Relaxed surfaces of Pt2Ag3 (R-3m)

Miller indices refer to the conventional cell with roughly a = 2.8 Å, c = 35.8 Å. A slab's termination, or an adsorbate's site, needn't be the most stable one. Unless it was free, the lattice is the bulk crystal's, which may come from another functional.

A (0001) slab with CO added as an adsorbate (Ag9COPt6), relaxed in RPBE with the first 9 atoms held:
17
Lattice="0 4.9518 0 -4.2884 2.4759 0 0 0 24.0246" pbc="T T F"
Ag 0 0 5.944
Ag -1.429 2.476 5.944
Ag -2.859 4.952 5.944
Pt -1.429 0.825 8.36
Pt -2.859 3.301 8.36
Pt 0 3.301 8.36
Ag -2.859 1.651 10.762
Ag 0 1.651 10.762
Ag -1.429 4.126 10.762
Pt -4.281 2.482 13.172
Pt -1.437 2.482 13.172
Pt -2.859 4.945 13.172
Ag -1.429 0.829 15.529
Ag 0 3.304 15.529
Ag -2.859 3.304 15.659
C -2.859 3.315 17.828
O -2.859 3.322 18.977

A (0001) slab with CO added as an adsorbate (Ag9COPt6), relaxed in RPBE with the first 9 atoms held:
17
Lattice="0 4.9518 0 -4.2884 2.4759 0 0 0 24.0246" pbc="T T F"
Ag 0 0 5.944
Ag -1.429 2.476 5.944
Ag -2.859 4.952 5.944
Pt -1.429 0.825 8.36
Pt -2.859 3.301 8.36
Pt 0 3.301 8.36
Ag -2.859 1.651 10.762
Ag 0 1.651 10.762
Ag -1.429 4.126 10.762
Pt -0.001 4.951 13.147
Pt -1.414 2.489 13.182
Pt -2.864 4.93 13.182
Ag -1.417 5.768 15.522
Ag -2.84 3.297 15.631
Ag -4.277 5.759 15.63
C -3.544 6.996 17.418
O -3.537 6.991 18.578

A (0001) slab with CO added as an adsorbate (Ag9COPt6), relaxed in RPBE with the first 9 atoms held:
17
Lattice="0 4.9518 0 -4.2884 2.4759 0 0 0 24.0246" pbc="T T F"
Ag 0 0 5.944
Ag -1.429 2.476 5.944
Ag -2.859 4.952 5.944
Pt -1.429 0.825 8.36
Pt -2.859 3.301 8.36
Pt 0 3.301 8.36
Ag -2.859 1.651 10.762
Ag 0 1.651 10.762
Ag -1.429 4.126 10.762
Pt 0 0 13.132
Pt -1.429 2.476 13.187
Pt -2.859 4.952 13.187
Ag -1.432 0.827 15.596
Ag -2.856 3.303 15.596
Ag 0 3.298 15.596
C 0 0 17.294
O 0 0 18.458
